Relaxed structures from a DFT study of the reaction H(g) + Cl* → HCl(g) (abstraction by a radical) at a surface Si atom on Cl-covered Si(001)-2×1, with one C atom just under the site

They can include metastable forms and reference structures, such as a clean host or a free molecule. Learned potentials proposed many of the starting structures, and made any amorphous part.

A slab (CCl16H32Si111), relaxed in r2SCAN+rVV10 with the first 64 atoms held:
160
Lattice="15.3748 0 0 0 15.3748 0 0 0 22.5" pbc="T T F"
H 1.922 0.789 6
H 5.766 0.789 6
H 9.609 0.789 6
H 13.453 0.789 6
H 1.922 3.055 6
H 5.766 3.055 6
H 9.609 3.055 6
H 13.453 3.055 6
H 1.922 4.633 6
H 5.766 4.633 6
H 9.609 4.633 6
H 13.453 4.633 6
H 1.922 6.899 6
H 5.766 6.899 6
H 9.609 6.899 6
H 13.453 6.899 6
H 1.922 8.476 6
H 5.766 8.476 6
H 9.609 8.476 6
H 13.453 8.476 6
H 1.922 10.742 6
H 5.766 10.742 6
H 9.609 10.742 6
H 13.453 10.742 6
H 1.922 12.32 6
H 5.766 12.32 6
H 9.609 12.32 6
H 13.453 12.32 6
H 1.922 14.586 6
H 5.766 14.586 6
H 9.609 14.586 6
H 13.453 14.586 6
Si 1.922 1.922 6.968
Si 5.766 1.922 6.968
Si 9.609 1.922 6.968
Si 13.453 1.922 6.968
Si 1.922 5.766 6.968
Si 5.766 5.766 6.968
Si 9.609 5.766 6.968
Si 13.453 5.766 6.968
Si 1.922 9.609 6.968
Si 5.766 9.609 6.968
Si 9.609 9.609 6.968
Si 13.453 9.609 6.968
Si 1.922 13.453 6.968
Si 5.766 13.453 6.968
Si 9.609 13.453 6.968
Si 13.453 13.453 6.968
Si 0 1.922 8.327
Si 3.844 1.922 8.327
Si 7.687 1.922 8.327
Si 11.531 1.922 8.327
Si 0 5.766 8.327
Si 3.844 5.766 8.327
Si 7.687 5.766 8.327
Si 11.531 5.766 8.327
Si 0 9.609 8.327
Si 3.844 9.609 8.327
Si 7.687 9.609 8.327
Si 11.531 9.609 8.327
Si 0 13.453 8.327
Si 3.844 13.453 8.327
Si 7.687 13.453 8.327
Si 11.531 13.453 8.327
Si 15.332 0.002 9.69
Si 7.657 3.838 9.671
Si 15.362 3.847 9.689
Si 3.902 3.859 9.698
Si 11.556 3.857 9.693
Si 3.901 7.672 9.698
Si 7.656 7.693 9.671
Si 11.556 7.674 9.693
Si 15.362 7.684 9.689
Si 3.861 11.535 9.676
Si 7.646 11.534 9.676
Si 11.562 11.534 9.681
Si 15.332 11.529 9.69
Si 3.86 15.371 9.676
Si 7.646 15.372 9.676
Si 11.561 15.371 9.681
Si 9.602 11.549 10.943
Si 9.602 15.357 10.943
Si 1.914 0.002 10.963
Si 1.949 3.853 10.973
Si 9.586 3.865 10.967
Si 1.949 7.678 10.973
Si 9.586 7.666 10.967
Si 1.914 11.53 10.964
Si 13.438 0.007 11.136
Si 13.46 3.842 11.109
Si 5.808 3.877 11.146
Si 5.808 7.654 11.146
Si 13.461 7.689 11.109
Si 5.749 11.542 11.099
Si 13.439 11.524 11.136
Si 5.749 15.364 11.099
Si 9.598 1.91 12.232
Si 9.598 9.621 12.232
Si 1.922 1.924 12.286
Si 2.041 5.766 12.312
Si 9.444 5.766 12.346
Si 1.922 9.607 12.286
Si 1.907 13.453 12.284
Si 9.588 13.453 12.29
Si 5.738 1.914 12.469
Si 13.43 1.941 12.534
Si 13.472 5.766 12.488
Si 5.738 9.617 12.469
Si 13.43 9.59 12.534
Si 5.753 13.453 12.51
Si 13.431 13.453 12.53
Si 6.089 5.765 12.621
C 7.872 5.765 13.561
Si 7.751 2.006 13.667
Si 0.14 5.765 13.737
Si 11.42 5.766 13.709
Si 7.752 9.525 13.666
Si 0.09 1.931 13.764
Si 3.753 1.924 13.767
Si 11.382 1.952 13.761
Si 3.929 5.765 13.813
Si 0.09 9.6 13.764
Si 3.753 9.607 13.768
Si 11.382 9.579 13.761
Si 0.08 13.453 13.77
Si 3.738 13.453 13.759
Si 7.759 13.453 13.778
Si 11.407 13.453 13.78
Si 8.26 4.143 14.601
Si 8.259 7.388 14.601
Si 10.669 3.91 14.899
Si 10.668 7.621 14.899
Si 0.706 0.005 14.976
Si 3.126 0 14.976
Si 10.779 0.023 14.973
Si 8.36 0.08 14.959
Si 0.737 3.855 14.963
Si 3.164 3.855 14.991
Si 0.737 7.676 14.963
Si 3.164 7.676 14.991
Si 0.706 11.526 14.977
Si 3.126 11.531 14.976
Si 8.36 11.451 14.959
Si 10.779 11.508 14.973
Cl 7.332 4.112 16.439
Cl 7.33 7.42 16.438
Cl 0.002 0.008 16.911
Cl 11.479 0.026 16.91
Cl 7.652 0.098 16.892
Cl 11.127 3.867 16.905
Cl 15.371 3.861 16.886
Cl 11.128 7.665 16.905
Cl 15.37 7.669 16.885
Cl 7.652 11.432 16.892
Cl 0.002 11.523 16.912
Cl 3.824 11.545 16.913
Cl 11.479 11.506 16.91
Cl 3.825 15.363 16.912
Cl 3.759 3.8 16.962
Cl 3.758 7.733 16.962

A slab (CCl15H32Si111, net moment 1 μB), relaxed in r2SCAN+rVV10 with the first 64 atoms held:
159
Lattice="15.3748 0 0 0 15.3748 0 0 0 22.5" pbc="T T F"
H 1.922 0.789 6
H 5.766 0.789 6
H 9.609 0.789 6
H 13.453 0.789 6
H 1.922 3.055 6
H 5.766 3.055 6
H 9.609 3.055 6
H 13.453 3.055 6
H 1.922 4.633 6
H 5.766 4.633 6
H 9.609 4.633 6
H 13.453 4.633 6
H 1.922 6.899 6
H 5.766 6.899 6
H 9.609 6.899 6
H 13.453 6.899 6
H 1.922 8.476 6
H 5.766 8.476 6
H 9.609 8.476 6
H 13.453 8.476 6
H 1.922 10.742 6
H 5.766 10.742 6
H 9.609 10.742 6
H 13.453 10.742 6
H 1.922 12.32 6
H 5.766 12.32 6
H 9.609 12.32 6
H 13.453 12.32 6
H 1.922 14.586 6
H 5.766 14.586 6
H 9.609 14.586 6
H 13.453 14.586 6
Si 1.922 1.922 6.968
Si 5.766 1.922 6.968
Si 9.609 1.922 6.968
Si 13.453 1.922 6.968
Si 1.922 5.766 6.968
Si 5.766 5.766 6.968
Si 9.609 5.766 6.968
Si 13.453 5.766 6.968
Si 1.922 9.609 6.968
Si 5.766 9.609 6.968
Si 9.609 9.609 6.968
Si 13.453 9.609 6.968
Si 1.922 13.453 6.968
Si 5.766 13.453 6.968
Si 9.609 13.453 6.968
Si 13.453 13.453 6.968
Si 0 1.922 8.327
Si 3.844 1.922 8.327
Si 7.687 1.922 8.327
Si 11.531 1.922 8.327
Si 0 5.766 8.327
Si 3.844 5.766 8.327
Si 7.687 5.766 8.327
Si 11.531 5.766 8.327
Si 0 9.609 8.327
Si 3.844 9.609 8.327
Si 7.687 9.609 8.327
Si 11.531 9.609 8.327
Si 0 13.453 8.327
Si 3.844 13.453 8.327
Si 7.687 13.453 8.327
Si 11.531 13.453 8.327
Si 11.554 -0.001 9.688
Si 15.329 0.002 9.691
Si 7.661 3.836 9.667
Si 15.362 3.846 9.687
Si 3.901 3.856 9.695
Si 11.563 3.853 9.689
Si 3.901 7.674 9.696
Si 7.659 7.695 9.667
Si 11.558 7.678 9.692
Si 15.361 7.684 9.688
Si 3.863 11.534 9.679
Si 7.649 11.534 9.677
Si 11.557 11.532 9.687
Si 15.33 11.53 9.69
Si 3.861 15.371 9.678
Si 7.645 15.372 9.677
Si 1.911 0 10.962
Si 1.948 3.85 10.97
Si 9.595 3.858 10.957
Si 1.948 7.678 10.97
Si 9.589 7.68 10.963
Si 1.912 11.53 10.962
Si 9.596 11.545 10.956
Si 9.592 15.366 10.957
Si 13.435 0.008 11.138
Si 13.463 3.843 11.11
Si 5.809 3.868 11.135
Si 5.809 7.658 11.138
Si 13.461 7.691 11.11
Si 5.755 11.54 11.103
Si 13.438 11.523 11.138
Si 5.751 15.363 11.102
Si 1.917 1.922 12.284
Si 9.58 1.923 12.252
Si 2.041 5.764 12.307
Si 9.454 5.772 12.314
Si 1.916 9.607 12.282
Si 9.579 9.615 12.26
Si 1.904 13.452 12.283
Si 9.584 13.455 12.295
Si 5.739 1.914 12.473
Si 13.426 1.943 12.536
Si 13.478 5.768 12.49
Si 5.744 9.614 12.474
Si 13.43 9.59 12.539
Si 5.754 13.452 12.513
Si 13.428 13.453 12.532
Si 6.097 5.76 12.588
C 7.882 5.752 13.491
Si 7.734 2.02 13.708
Si 0.148 5.769 13.743
Si 11.418 5.767 13.695
Si 7.733 9.506 13.718
Si 0.088 1.931 13.766
Si 3.749 1.921 13.761
Si 11.377 1.956 13.766
Si 3.941 5.759 13.79
Si 0.093 9.595 13.772
Si 3.751 9.61 13.753
Si 11.381 9.58 13.767
Si 0.078 13.452 13.771
Si 3.737 13.452 13.758
Si 7.757 13.452 13.786
Si 11.403 13.454 13.784
Si 8.256 4.185 14.594
Si 8.284 7.347 14.582
Si 10.663 3.918 14.893
Si 10.666 7.616 14.893
Si 0.705 0.005 14.977
Si 3.125 -0.001 14.974
Si 10.779 0.026 14.978
Si 8.358 0.079 14.972
Si 0.744 3.855 14.964
Si 3.171 3.856 14.98
Si 0.763 7.675 14.975
Si 3.195 7.671 14.969
Si 0.706 11.525 14.977
Si 3.126 11.528 14.972
Si 8.359 11.453 14.976
Si 10.78 11.509 14.979
Cl 7.344 4.455 16.425
Cl 0.003 0.006 16.913
Cl 11.48 0.03 16.914
Cl 7.66 0.099 16.909
Cl 3.783 3.796 16.946
Cl 0.013 3.86 16.89
Cl 11.119 3.881 16.901
Cl 0.052 7.667 16.909
Cl 3.906 7.721 16.905
Cl 11.176 7.663 16.891
Cl 7.664 11.447 16.916
Cl 0.007 11.524 16.914
Cl 3.827 11.536 16.908
Cl 11.482 11.512 16.915
Cl 3.826 15.362 16.909
